Relaxed surfaces of BeCN2 (P-3c1)

Miller indices refer to the conventional cell with roughly a = 12.3 Å, c = 4.3 Å. A slab's termination, or an adsorbate's site, needn't be the most stable one. Unless it was free, the lattice is the bulk crystal's, which may come from another functional.

A (10-10) slab (12 Be, 12 C and 24 N atoms), relaxed in r2SCAN:
48
Lattice="4.2785 0 0 0 12.2974 0 0 0 22.4819" pbc="T T F"
N 1.897 5.288 6.969
Be 0.34 5.499 6.986
Be 2.479 6.799 6.986
N 4.036 7.009 6.969
N 3.816 4.347 7.837
C 2.414 4.437 7.821
C 0.275 7.86 7.821
N 1.677 7.95 7.837
N 1.672 3.705 8.711
N 3.811 8.592 8.711
C 0.289 3.78 8.831
C 2.429 8.518 8.831
N 4.048 3.359 9.963
N 1.909 8.939 9.963
Be 2.413 3.3 10.149
Be 0.274 8.998 10.149
N 0.474 0.534 10.8
N 2.613 11.763 10.8
C 1.863 0.598 10.864
C 4.002 11.699 10.864
N 2.378 1.796 11.029
Be 4.012 1.995 11.021
Be 1.873 10.303 11.021
N 0.238 10.501 11.029
Be 0.267 4.154 11.46
N 1.901 4.353 11.453
N 4.04 7.945 11.453
Be 2.406 8.143 11.46
C 2.416 5.55 11.618
C 0.277 6.747 11.618
N 3.804 5.615 11.682
N 1.665 6.683 11.682
Be 1.866 2.849 12.333
Be 4.005 9.448 12.333
N 0.23 2.79 12.518
N 2.369 9.507 12.518
C 3.989 2.369 13.651
C 1.85 9.928 13.651
N 2.607 2.444 13.771
N 0.468 9.854 13.771
N 0.462 1.801 14.645
N 2.602 10.496 14.645
C 1.865 1.711 14.661
C 4.004 10.586 14.661
Be 3.939 0.65 15.496
N 2.381 0.86 15.513
N 0.242 11.437 15.513
Be 1.8 11.647 15.496

A (11-21) slab (36 Be, 36 C and 72 N atoms), relaxed in r2SCAN with the first 58 atoms held:
144
Lattice="13.0204 0 0 -4.4013 12.254 0 0 0 25.3477" pbc="T T F"
N 8.721 9.062 10.548
N 7.71 2.676 10.839
C 8.551 3.749 10.805
Be 5.312 0.159 10.865
N -1.52 4.914 10.942
N 9.956 7.079 10.894
C -0.116 8.244 11.031
N 0.726 9.317 10.997
Be 3.124 11.834 10.971
N -0.285 2.931 11.288
C 2.854 0.759 11.496
N 5.975 11.832 11.534
C -0.634 4.209 11.614
C 9.204 9.787 11.634
N 8.958 11.081 11.622
Be 7.599 12.184 11.586
N 4.174 0.987 11.752
Be 10.082 5.56 11.756
N 1.739 11.203 11.836
N 8.918 4.394 11.983
N -0.664 7.786 12.137
C 1.156 10.052 12.099
N 8.248 0.291 12.269
Be 7.492 1.879 12.282
Be -2.414 7.685 12.28
C 9.549 0.175 12.439
N 1.891 1.033 12.351
Be 0.419 1.976 12.452
N -3.091 9.168 12.61
N -0.088 4.823 12.738
C 4.694 1.563 12.908
Be -3.598 12.016 12.895
N 12.352 0.705 12.996
N 5.994 1.447 13.079
Be -0.765 6.306 13.067
Be 2.349 12.113 13.066
C 8.686 3.94 13.248
N 10.506 6.206 13.211
N 0.923 9.598 13.364
N 8.103 2.789 13.511
N 10.068 0.751 13.596
Be -0.24 8.432 13.591
N 0.883 2.911 13.726
C 0.637 4.205 13.713
C -2.545 9.783 13.734
Be 2.242 1.807 13.762
N 3.866 2.16 13.813
C 11.389 0.979 13.852
N -2.894 11.06 14.06
C 9.957 5.747 14.317
Be 6.718 2.157 14.377
N 9.116 4.675 14.351
N -1.659 9.078 14.406
Be 8.931 1.579 14.483
N -0.114 6.913 14.454
C 1.29 10.243 14.543
N 2.132 11.316 14.509
N 1.121 4.93 14.799
C 7.816 5.753 7.117
N 7.26 6.87 7.142
N 8.417 4.723 7.166
N -0.121 6.781 7.693
C -1.144 6.157 7.987
Be 2.583 9.232 7.982
C 7.668 7.7 8.177
Be 8.347 3.513 8.313
N 7.219 8.884 8.288
N 4.281 9.475 8.276
C -3.017 11.208 8.35
N -1.781 11.199 8.324
N 10.898 5.592 8.406
Be 5.864 9.679 8.373
N 8.806 11.177 8.431
N 7.446 2.27 8.46
N 1.18 8.595 8.451
C 0.288 7.714 8.679
N 2.445 10.719 8.664
Be 9.244 5.626 8.816
Be 1.708 12.095 8.911
C 3.738 10.443 8.986
N 8.598 7.157 9.065
Be 7.555 12.124 9.092
N 11.417 2.674 9.265
Be 7.834 9.886 9.382
N 6.434 10.959 9.399
C -1.098 11.77 9.415
Be 1.084 9.973 9.462
N 0.177 11.611 9.523
Be 10.821 4.102 9.607
N 9.058 4.222 9.646
C 7.274 1.938 9.682
N -0.412 7.567 9.872
N 6.646 0.781 10.076
N 4.242 11.057 10.122
N 12.551 0.855 10.233
C 12.177 2.211 10.165
C 9.079 7.779 10.196
N 2.483 0.15 10.315
Be -1.595 6.443 10.262
C 5.532 11.269 10.355
Be 0.862 0.017 10.536
Be 0.36 1.721 14.812
N 11.759 1.587 15.033
C 4.31 2.723 14.993
N 1.692 0.883 15.115
Be -1.584 7.549 15.086
N 5.6 2.935 15.226
C 0.762 6.212 15.152
C -2.336 11.781 15.183
N 7.597 0.957 15.272
N 10.254 6.425 15.476
N 0.784 9.77 15.702
Be -0.98 9.89 15.741
C 2.567 12.054 15.665
N 9.665 2.381 15.825
C 10.939 2.222 15.933
N 3.407 3.033 15.949
Be 8.758 4.019 15.885
Be 2.008 4.106 15.966
N -1.576 11.318 16.082
Be 2.286 1.868 16.256
N 1.244 6.835 16.283
Be 8.134 1.897 16.437
C 6.103 3.549 16.362
Be 0.597 8.365 16.532
N 7.397 3.273 16.683
C 9.554 6.278 16.668
N 1.036 2.815 16.917
N 8.661 5.396 16.896
N -1.056 8.4 16.942
N 2.395 11.722 16.888
C -0.162 2.784 16.998
N 11.623 2.792 17.024
Be 3.978 4.313 16.974
Be 1.494 10.479 17.035
N 5.561 4.517 17.072
N 2.623 5.108 17.059
C 2.174 6.292 17.17
Be 7.259 4.76 17.366
C -2.035 7.835 17.36
N 9.963 7.211 17.655
N 2.582 7.122 18.205
C 2.026 8.239 18.231
N 1.424 9.269 18.181

A (21-30) slab (36 Be, 36 C and 72 N atoms), relaxed in r2SCAN:
144
Lattice="4.2785 0 0 0 32.5358 0 0 0 28.5304" pbc="T T F"
N 1.895 25.627 6.863
Be 0.338 25.816 6.955
N 3.814 24.434 7.328
C 2.411 24.523 7.343
Be 2.479 27.029 7.42
N 4.036 27.232 7.481
N 1.668 23.515 7.9
C 0.286 23.534 8.036
N 0.244 17.39 8.491
C 4.006 18.593 8.517
N 2.604 18.669 8.47
Be 1.801 17.249 8.645
N 0.47 19.738 8.646
C 0.276 27.726 8.578
N 1.678 27.803 8.625
C 1.853 19.772 8.779
N 4.047 22.714 8.925
Be 2.407 22.584 9.066
N 2.371 20.87 9.287
Be 4.011 21.044 9.368
Be 3.939 16.292 9.526
N 2.381 16.128 9.657
N 3.812 28.098 9.669
C 2.43 27.984 9.755
Be 0.265 22.902 10.614
N 1.901 23.084 10.696
N 0.461 16.016 10.931
C 1.864 16.072 10.859
Be 1.874 21.335 10.92
N 1.896 4.682 11.038
N 1.912 27.976 10.965
Be 0.34 4.873 11.117
N 0.237 21.198 11.066
Be 0.277 27.959 11.157
C 2.412 24.163 11.258
N 3.802 24.21 11.34
N 3.817 3.495 11.504
C 2.415 3.581 11.52
Be 2.479 6.107 11.529
N 4.036 6.307 11.581
N 1.663 25.213 11.706
C 0.272 25.3 11.686
N 2.606 16.133 12.011
C 3.988 16.273 12.046
C 4.006 20.402 11.985
N 4.039 26.481 11.979
N 1.673 2.571 12.078
N 2.615 20.39 12.08
Be 2.399 26.665 12.059
C 0.291 2.602 12.221
Be 1.881 28.886 12.438
N 0.242 29.07 12.519
C 0.276 6.889 12.633
N 1.678 6.97 12.671
C 1.867 19.502 12.8
N 0.476 19.588 12.785
N 2.619 30.342 12.766
C 4.01 30.257 12.784
N 4.052 1.807 13.133
N 0.48 31.355 13.096
N 0.227 16.742 13.161
C 1.87 31.412 13.166
Be 2.415 1.702 13.295
Be 1.862 16.835 13.33
Be 4.002 27.594 13.344
N 2.379 18.514 13.508
N 2.365 27.572 13.535
Be 4.022 0.178 13.716
N 3.812 7.347 13.692
Be 4.018 18.375 13.655
N 2.381 32.521 13.664
C 2.431 7.231 13.786
C 1.848 27.629 14.744
Be 0.257 2.146 14.814
N 0.466 27.513 14.838
N 1.898 2.339 14.867
Be 0.261 16.484 14.875
N 1.913 7.287 14.995
N 1.9 16.346 15.022
Be 1.864 0.622 15.235
Be 0.276 7.266 15.186
Be 2.417 18.024 15.201
N 0.227 0.517 15.397
C 2.408 3.448 15.365
N 3.798 3.505 15.434
N 4.052 18.117 15.369
C 0.269 4.603 15.746
N 3.802 15.272 15.746
C 2.412 15.357 15.731
N 1.659 4.518 15.765
N 2.6 27.89 15.859
C 4.002 27.971 15.897
N 4.037 5.79 16.011
Be 2.397 5.974 16.093
C 3.988 32.257 16.309
Be 1.88 8.195 16.471
C 0.273 14.457 16.545
N 1.664 14.469 16.45
C 0.291 18.587 16.484
N 1.673 18.727 16.52
N 2.606 32.289 16.452
N 0.239 8.379 16.551
N 2.616 9.646 16.825
C 4.006 9.56 16.844
N 0.243 28.553 16.949
Be 1.799 28.753 17.002
C 1.863 31.279 17.01
N 0.461 31.365 17.026
N 0.476 10.65 17.191
C 1.867 10.697 17.272
Be 4.001 6.901 17.374
Be 3.939 29.987 17.414
N 4.041 13.661 17.464
N 2.382 30.177 17.492
N 2.366 6.883 17.566
Be 2.405 13.525 17.61
N 3.817 18.844 17.6
C 2.415 18.787 17.672
N 2.377 11.776 17.834
Be 4.014 11.958 17.916
C 1.849 6.875 18.776
N 0.467 6.762 18.861
N 1.897 18.732 18.873
Be 0.34 18.567 19.004
Be 0.268 13.816 19.163
N 1.908 13.99 19.243
Be 1.872 12.276 19.464
N 0.232 12.146 19.605
C 2.426 15.088 19.751
N 2.601 7.057 19.906
N 3.808 15.122 19.884
Be 2.477 17.611 19.885
C 4.003 7.134 19.953
C 0.272 16.266 20.014
N 4.034 17.47 20.039
N 1.675 16.191 20.06
C 3.992 11.326 20.495
N 2.61 11.345 20.631
N 0.242 7.628 21.05
Be 1.8 7.83 21.11
C 1.867 10.337 21.187
N 0.465 10.426 21.202
Be 3.94 9.044 21.575
N 2.383 9.233 21.667

A (11-20) slab (24 Be, 24 C and 48 N atoms), relaxed in r2SCAN:
96
Lattice="4.2785 0 0 0 21.2997 0 0 0 25.1209" pbc="T T F"
N 1.895 4.181 6.91
N 0.244 17.119 6.91
Be 0.338 4.352 7.031
Be 1.802 16.948 7.031
N 3.814 2.927 7.163
C 2.411 3.011 7.191
C 4.007 18.289 7.191
N 2.604 18.373 7.163
N 1.668 1.92 7.56
N 0.471 19.38 7.56
C 0.286 1.913 7.694
Be 2.479 5.472 7.69
Be 3.939 15.827 7.69
C 1.854 19.387 7.694
N 4.036 5.662 7.783
N 2.381 15.638 7.783
N 4.046 0.94 8.414
N 2.372 20.36 8.414
Be 2.406 0.784 8.526
Be 4.011 20.516 8.526
C 0.276 5.961 8.949
C 1.864 15.339 8.949
N 1.678 6.031 9.008
N 0.461 15.268 9.008
Be 0.265 0.8 10.107
N 3.812 6.133 10.089
N 2.606 15.166 10.089
Be 1.875 20.499 10.107
N 1.902 0.961 10.225
C 2.43 6.003 10.152
C 3.988 15.296 10.152
N 0.238 20.339 10.225
C 2.411 1.934 10.955
N 3.802 1.966 11.047
N 2.616 19.333 11.047
C 4.006 19.366 10.955
N 1.913 5.769 11.339
N 0.226 15.531 11.339
Be 0.278 5.713 11.523
Be 1.861 15.587 11.523
N 1.662 2.902 11.562
C 0.272 2.989 11.56
C 1.868 18.311 11.56
N 0.477 18.398 11.562
N 4.039 4.106 12.042
N 2.379 17.194 12.042
Be 2.4 4.272 12.158
Be 4.018 17.028 12.158
Be 1.879 6.378 12.963
Be 0.26 14.922 12.963
N 0.24 6.544 13.079
N 1.899 14.756 13.079
Be 4.001 4.937 13.598
N 2.616 7.748 13.559
C 4.007 7.661 13.561
C 2.411 13.639 13.561
N 3.802 13.552 13.559
Be 2.417 16.363 13.598
N 2.366 4.881 13.782
N 4.052 16.418 13.782
N 0.477 8.683 14.074
N 1.663 12.616 14.074
C 1.867 8.716 14.166
C 0.272 12.584 14.166
N 2.377 9.689 14.896
N 4.041 11.611 14.896
N 0.466 4.516 15.032
C 1.849 4.646 14.969
Be 4.014 9.85 15.014
Be 2.404 11.45 15.014
C 0.291 16.653 14.969
N 1.673 16.783 15.032
N 2.601 4.618 16.113
N 3.817 16.681 16.113
C 4.003 4.689 16.172
C 2.415 16.61 16.172
Be 1.872 9.866 16.594
Be 0.267 11.434 16.594
N 0.233 9.71 16.707
N 1.907 11.59 16.707
N 0.242 4.988 17.338
N 1.897 16.311 17.338
Be 1.8 5.178 17.431
C 3.993 8.737 17.427
C 2.425 12.562 17.427
Be 0.34 16.122 17.431
N 2.61 8.73 17.561
N 3.807 12.57 17.561
C 1.868 7.639 17.93
C 0.272 13.661 17.93
N 0.465 7.723 17.958
N 1.674 13.577 17.958
Be 3.941 6.298 18.09
Be 2.477 15.001 18.09
N 2.384 6.469 18.211
N 4.034 14.831 18.211

A (10-11) slab (36 Be, 36 C and 72 N atoms), relaxed in r2SCAN:
144
Lattice="12.2974 0 0 6.1487 11.4771 0 0 0 26.6038" pbc="T T F"
N 14.296 4.489 7.181
Be 13.44 5.866 7.452
N 6.569 2.66 7.649
C 2.933 3.948 7.638
C 7.51 3.392 7.707
N 8.483 4.162 7.819
Be 5.058 2.043 7.916
N 4.357 7.634 7.962
N 3.943 3.392 8.206
N 12.103 6.376 8.237
N 14.249 7.109 8.222
Be 15.126 8.517 8.238
C 5.514 7.807 8.272
N 5.1 0.655 8.501
N 6.687 7.918 8.621
N 13.93 10.888 8.6
Be 6.693 0.544 8.891
Be 10.659 6.617 8.894
Be 15.657 6.587 8.946
C 13.016 7.073 8.879
C 8.569 4.876 9.018
N 10.049 10.122 8.976
N 9.243 5.945 9.123
C 10.533 11.242 9.276
C 4.348 3.975 9.436
C 14.58 10.525 9.623
N 3.824 5.192 9.725
N 15.273 9.307 9.652
Be 6.846 2.988 9.93
C 6.96 8.411 9.911
N 7.831 4.32 10.064
N 12.992 7.629 10.118
N 5.195 3.339 10.174
Be 9.69 9.156 10.162
N 10.68 7.584 10.26
N 7.032 1.421 10.359
N 8.117 8.304 10.448
Be 9.121 6.872 10.479
Be 16.539 8.75 10.473
N 5.862 8.928 10.538
Be 14.406 8.195 10.623
N 4.36 0.349 10.673
Be 5.313 1.645 10.837
N 15.889 7.12 10.839
C 11.84 7.794 10.816
N 14.653 11.153 10.926
C 3.959 5.837 10.952
C 7.841 0.787 11.233
C 7.788 4.804 11.351
N 8.499 5.906 11.724
N 9.733 9.862 11.708
C 10.109 11.146 11.724
Be 5.339 3.804 11.781
C 5.774 9.328 11.844
N 4.393 5.174 12.029
Be 8.334 8.955 11.968
N 11.913 8.243 12.134
Be 15.169 10.189 12.127
N 6.971 4.156 12.171
N 14.255 8.678 12.166
N 16.79 9.367 12.25
N 5.21 2.192 12.422
Be 15.751 7.901 12.405
N 7.912 1.308 12.543
N 6.878 9.563 12.563
C 13.061 8.641 12.735
Be 10.418 8.703 12.747
Be 6.89 2.564 12.855
N 3.939 0.285 13.007
C 8.482 6.499 12.987
N 8.998 7.718 13.04
C 4.507 1.475 13.276
C 4.507 5.702 13.328
C 8.482 0.678 13.617
N 3.939 6.892 13.597
N 15.147 10.936 13.564
Be 6.89 4.613 13.749
C 6.912 10.013 13.869
Be 16.567 9.951 13.857
N 13.027 9.092 14.04
N 7.912 5.869 14.061
N 5.21 4.985 14.182
Be 9.603 10.754 14.198
N 6.971 3.021 14.433
N 10.642 9.287 14.354
N 8.106 9.977 14.437
Be 9.02 8.466 14.477
N 5.764 10.412 14.47
N 4.393 2.003 14.574
Be 14.483 9.7 14.636
Be 5.339 3.373 14.823
C 11.923 9.327 14.76
N 8.499 1.272 14.88
C 16.257 7.509 14.88
N 15.881 8.792 14.896
C 7.788 2.374 15.253
C 7.841 6.39 15.371
C 3.959 1.341 15.652
N 8.504 7.502 15.677
N 3.591 0.058 15.765
Be 5.313 5.532 15.767
C 17.989 10.861 15.787
N 4.36 6.829 15.931
Be 8.257 10.46 15.981
Be 9.121 0.305 16.125
N 12.011 9.726 16.066
Be 10.39 9.905 16.131
N 7.032 5.756 16.245
N 14.266 10.35 16.156
N 16.828 11.07 16.344
N 5.195 3.839 16.43
Be 15.839 9.498 16.442
N 7.831 2.857 16.539
N 6.843 11.025 16.486
Be 6.846 4.189 16.673
C 13.108 10.244 16.693
N 3.824 1.986 16.879
C 8.432 8.13 16.98
N 9.125 9.348 16.951
C 4.348 3.202 17.167
C 4.384 7.412 17.328
N 9.243 1.232 17.481
C 8.569 2.301 17.586
N 16.198 8.532 17.628
C 0.719 0.104 17.725
Be 3.36 0.59 17.658
Be 10.659 0.56 17.71
Be 6.693 6.634 17.712
N 7.781 7.766 18.003
N 12.836 10.737 17.983
N 5.1 6.523 18.103
C 11.663 10.848 18.332
N 1.952 0.068 18.382
N 12.103 0.802 18.367
N 3.943 3.785 18.398
Be 8.978 10.137 18.366
N 10.506 11.021 18.642
Be 5.058 5.134 18.688
N 8.483 3.015 18.785
C 7.51 3.786 18.897
C 2.933 3.229 18.966
N 6.569 4.517 18.955
Be 1.143 1.312 19.152
N 1.999 2.688 19.423

A (20-21) slab (48 Be, 48 C and 96 N atoms), relaxed in r2SCAN:
192
Lattice="12.2974 0 0 6.1487 13.6617 0 0 0 27.9284" pbc="T T F"
N 15.257 8.831 7.228
N 7.977 3.396 7.29
Be 7.105 4.62 7.427
C 3.847 7.954 7.382
N 4.759 7.222 7.599
Be 13.5 11.922 7.604
N 16.669 13.539 7.625
Be 9.108 0.891 7.778
C 11.634 0.202 7.939
N 14.752 11.003 7.894
N 14.17 13.421 7.94
C 15.423 9.924 8.054
N 0.501 0.496 8.252
N 12.1 12.592 8.277
C 8.558 3.292 8.439
N 6.955 5.678 8.534
Be 15.439 12.373 8.509
N 8.584 10.303 8.609
C 12.994 13.5 8.622
N 9.179 2.115 8.828
Be 5.319 6.07 8.837
C 7.692 9.476 8.807
Be 10.67 13.007 8.841
N 4.463 4.722 9.03
Be 5.101 8.386 9.131
N 6.808 8.714 9.105
N 16.41 9.764 9.051
C 0.76 1.319 9.346
N 9.252 12.443 9.281
N 8.592 4.255 9.494
C 7.795 5.355 9.492
C 8.608 11.381 9.526
Be 3.502 2.056 9.563
N 6.825 0.708 9.692
N 4.509 0.769 9.752
N 1.96 1.443 9.825
Be 10.356 1.709 9.829
N 11.967 1.924 9.873
N 16.11 11.925 10.01
Be 8.271 1.317 10.087
C 16.649 10.662 10.058
C 3.999 4.499 10.182
N 5.159 7.124 10.193
Be 2.946 0.051 10.301
C 5.696 1.091 10.291
Be 6.79 7.501 10.503
N 3.521 3.271 10.605
N 7.84 6.237 10.607
N 9.667 0.437 10.729
N 7.856 11.163 10.664
Be 9.028 3.669 10.943
Be 6.804 9.916 10.938
C 11.879 2.752 10.972
N 5.175 10.261 11.028
C 16.196 12.876 11.029
Be 2.136 2.542 11.13
C 4.445 6.661 11.233
N 3.913 5.454 11.297
N 5.723 1.842 11.443
N 8.055 2.271 11.421
N 10.614 2.928 11.36
N 12.981 3.233 11.551
C 8.436 5.974 11.788
N 7.003 8.519 11.809
C 7.791 12.004 11.755
N 8.494 13.169 11.781
Be 9.541 1.576 11.933
Be 4.25 2.48 11.896
C 6.855 2.407 11.959
N 8.976 4.806 12.108
Be 5.264 8.915 12.164
N 4.353 7.555 12.318
N 16.652 12.526 12.271
Be 5.301 11.175 12.414
N 2.803 1.631 12.521
Be 10.394 3.986 12.674
C 13.026 4.061 12.664
Be 3.465 4.83 12.74
N 6.966 11.609 12.712
C 2.306 0.457 12.809
N 8.452 6.934 12.81
C 7.794 8.117 12.81
N 6.789 3.205 13.088
N 11.878 4.631 13.12
N 4.442 3.432 13.225
N 1.903 4.195 13.222
N 10.012 0.936 13.359
Be 8.248 3.912 13.438
C 16.752 13.376 13.376
N 5.183 9.833 13.539
C 3.914 7.219 13.554
Be 2.872 2.807 13.675
C 5.646 3.667 13.685
Be 6.857 10.279 13.838
N 3.544 6.004 13.908
N 7.873 8.968 13.91
N 1.725 0.149 14.019
N 9.693 3.114 14.021
Be 6.857 12.5 14.09
C 11.795 5.45 14.243
Be 9.021 6.31 14.254
C 10.062 1.898 14.375
N 17.48 12.945 14.39
Be 14.396 5.205 14.491
N 3.863 8.181 14.569
C 4.455 9.403 14.553
N 8.052 4.922 14.706
N 10.591 5.685 14.703
N 5.73 4.487 14.808
N 12.937 5.912 14.84
C 1.646 1 15.118
N 2.304 2.183 15.118
C 8.455 8.66 15.119
Be 9.613 4.288 15.189
N 6.966 11.169 15.217
Be 4.246 5.131 15.254
C 6.878 5.056 15.265
N 8.952 7.486 15.407
Be 5.301 11.604 15.514
N 10.502 1.562 15.61
N 16.652 10.253 15.658
Be 11.413 0.202 15.764
N 2.827 4.312 15.82
Be 10.399 6.637 16.032
C 13.003 6.711 15.969
Be 15.69 7.541 15.995
N 0.854 0.599 16.12
C 2.287 3.143 16.14
N 8.494 9.61 16.148
C 7.791 10.775 16.174
N 6.833 5.885 16.378
N 14.203 6.846 16.507
N 11.871 7.275 16.486
N 10.062 3.663 16.632
N 4.466 6.19 16.569
C 10.594 2.456 16.695
Be 8.285 6.575 16.798
C 16.196 9.903 16.899
N 17.472 12.518 16.901
Be 2.879 5.448 16.985
C 5.731 6.365 16.956
Be 6.804 12.863 16.99
N 15.816 8.68 17.2
N 1.691 2.88 17.322
N 9.67 5.846 17.324
N 7.856 11.616 17.264
Be 12.938 1.616 17.425
C 11.845 8.026 17.637
Be 9.094 9.066 17.627
N 11.307 1.993 17.736
C 10.147 4.618 17.747
Be 14.42 7.8 17.842
N 16.11 10.854 17.918
C 16.649 12.117 17.87
N 5.818 7.193 18.055
Be 4.208 7.408 18.099
N 8.109 7.674 18.103
N 10.657 8.349 18.177
N 12.974 8.409 18.237
C 13.944 3.762 18.436
N 2.444 4.862 18.434
Be 9.65 7.061 18.365
C 8.608 11.398 18.402
C 6.909 7.799 18.582
N 9.252 10.336 18.647
N 0.659 0.403 18.824
Be 11.25 0.731 18.797
N 10.612 4.395 18.899
N 16.41 13.014 18.878
Be 11.467 3.047 19.091
N 15.327 7.002 19.101
Be 10.67 9.771 19.088
C 7.692 13.303 19.122
C 12.994 9.279 19.306
N 8.584 12.476 19.32
N 13.103 3.439 19.394
Be 15.439 10.406 19.42
C 14.706 5.825 19.49
N 6.65 8.621 19.676
N 12.1 10.187 19.651
C 15.423 12.855 19.874
C 5.486 8.915 19.989
N 14.17 9.358 19.988
N 14.752 11.776 20.035
Be 15.256 8.226 20.15
N 10.908 1.895 20.33
N 4.371 9.24 20.303
Be 13.5 10.856 20.324
C 9.996 1.163 20.546
Be 13.253 4.497 20.501
N 14.126 5.721 20.639
N 9.108 0.286 20.701
